Relaxed structures from a DFT study of Ge on Zr's site next to interstitial F in ZrO2 (P21/c)

They can include metastable forms, forms that only their symmetry keeps from distorting, and reference structures, such as a clean host or a free molecule. Many lattices were held, and may come from another functional. Learned potentials proposed many of the starting structures, and made any amorphous part.

A supercell with the defect (1 F, 1 Ge, 96 O and 47 Zr atoms, charge -3), relaxed in r2SCAN:
145
Lattice="-4.2917 -10.4497 -5.2508 4.2917 -10.4497 5.2508 -11.1685 5.2249 5.2802" pbc="T T T"
Zr -3.235 -10.282 -3.736
O -4.929 -9.151 -2.753
O -4.521 -11.793 -2.507
O -4.473 -6.583 -2.512
O -2.562 -9.576 -1.853
O -2.625 -14.755 -1.835
O -7.78 -9.548 -1.807
O -2.632 -4.332 -1.801
Zr -6.056 -10.656 -1.533
Zr -6.058 -5.463 -1.522
Zr -3.791 -13.25 -1.096
Zr -3.792 -8.086 -1.134
Zr -9.013 -8.041 -1.062
O -12.323 -7.158 -0.907
O -2.119 -17.396 -0.801
O -7.247 -12.173 -0.807
O -2.091 -6.971 -0.812
O -7.261 -6.95 -0.778
O -2.167 -12.106 -0.607
O -0.319 -19.65 -0.19
O -10.268 -4.097 -0.21
O -5.369 -14.395 -0.129
O -0.259 -14.358 -0.132
O -10.53 -9.232 -0.085
O -5.382 -9.177 -0.124
O -5.366 -3.973 -0.103
O -0.252 -3.974 -0.123
O -0.273 -9.186 -0.037
O -4.916 -11.707 0.111
O -4.901 -6.51 0.117
O -10.071 -6.583 0.196
F -12.405 -5.151 0.46
O -3.049 -13.985 0.818
O -8.187 -8.752 0.822
O -3.055 -8.745 0.795
O -8.146 -3.488 0.842
O -3.046 -3.496 0.83
O -13.789 -3.171 0.953
Zr -1.285 -18.099 1.102
Zr -6.474 -12.849 1.104
Zr -1.35 -12.839 1.149
Zr -11.695 -7.617 1.135
Zr -6.485 -7.618 1.112
Zr -1.338 -7.638 1.125
Ge -12.026 -2.367 1.068
Zr -6.471 -2.396 1.124
Zr -1.316 -2.382 1.11
Zr 0.901 -15.435 1.523
Zr -9.399 -10.238 1.54
Zr -4.251 -10.24 1.537
Zr 0.894 -10.222 1.544
Zr -9.418 -4.972 1.539
Zr -4.237 -5.016 1.528
Zr 0.879 -5.015 1.513
Zr -4.255 -15.465 1.562
Zr -4.254 0.236 1.551
O -2.526 -16.61 1.84
O -7.688 -11.364 1.847
O -7.68 -6.126 1.838
O -2.526 -6.121 1.837
O -7.645 -0.867 1.806
O -2.54 -0.886 1.817
O -2.54 -11.338 1.894
O -13.057 -6.532 2.206
O -5.823 -14.33 2.487
O -0.668 -14.344 2.528
O -10.993 -9.13 2.512
O -5.816 -9.118 2.521
O -5.78 -3.886 2.52
O -0.673 -3.886 2.501
O -5.831 1.358 2.543
O -0.683 -9.102 2.554
O -5.339 -11.805 2.691
O -5.33 -6.58 2.749
O -10.879 -4.07 2.728
O -5.37 -17 2.8
O -10.533 -11.784 2.756
O -0.189 -11.794 2.766
O -10.514 -6.621 2.768
O -0.202 -6.57 2.784
O -5.337 -1.336 2.77
O -10.392 -1.242 2.915
O -3.437 -14.778 3.415
O -8.671 -14.71 3.411
O -8.642 -9.558 3.447
O 1.645 -9.572 3.442
O -8.523 -4.261 3.423
O -3.475 -4.347 3.446
O -8.642 0.837 3.428
O -3.487 -9.558 3.458
Zr -6.917 -5.44 3.729
Zr -12.051 -0.243 3.745
Zr -6.936 -0.226 3.746
Zr -6.993 -15.877 3.833
Zr -6.895 -10.702 3.757
Zr -1.761 -10.669 3.773
Zr -12.097 -10.647 3.75
Zr -12.025 -5.493 3.805
Zr -1.763 -5.445 3.756
Zr -9.864 -2.85 4.149
Zr -9.819 2.344 4.131
Zr -4.668 -13.267 4.169
Zr 0.48 -13.291 4.168
Zr -9.905 -13.248 4.153
Zr -9.827 -8.07 4.162
Zr -4.691 -8.07 4.184
Zr 0.468 -8.056 4.186
Zr -4.673 -2.829 4.161
O -2.878 -12.213 4.453
O 2.211 -12.185 4.453
O -8.182 -12.134 4.465
O -2.968 -6.951 4.475
O -8.123 -6.931 4.467
O -8.094 -1.742 4.469
O -6.308 -9.148 5.149
O -6.239 -3.957 5.147
O -5.606 -11.612 5.224
O -1.113 -9.173 5.181
O -0.584 -11.708 5.394
O -11.002 -11.637 5.362
O -10.922 -6.495 5.418
O -5.777 -6.489 5.382
O -0.647 -6.499 5.411
O -10.956 -1.298 5.448
O -5.762 -1.297 5.4
O -10.888 3.935 5.393
O -3.905 -3.505 6.047
O -9.064 1.631 6.017
O -9.098 -8.684 6.091
O -3.957 -8.716 6.094
O 1.245 -8.724 6.073
O -9.076 -3.521 6.067
Zr -7.346 -7.614 6.371
Zr -2.243 -7.605 6.412
Zr -7.371 -2.392 6.358
Zr -5.159 -10.315 6.775
Zr -5.119 -4.985 6.781
O -8.531 -11.223 7.084
O -8.55 -6.107 7.095
O -3.403 -6.074 7.092
O -8.579 -0.915 7.111
O -6.694 -9.091 7.776
O -6.718 -3.883 7.752
O -6.199 -6.561 8.007
Zr -7.779 -5.458 9
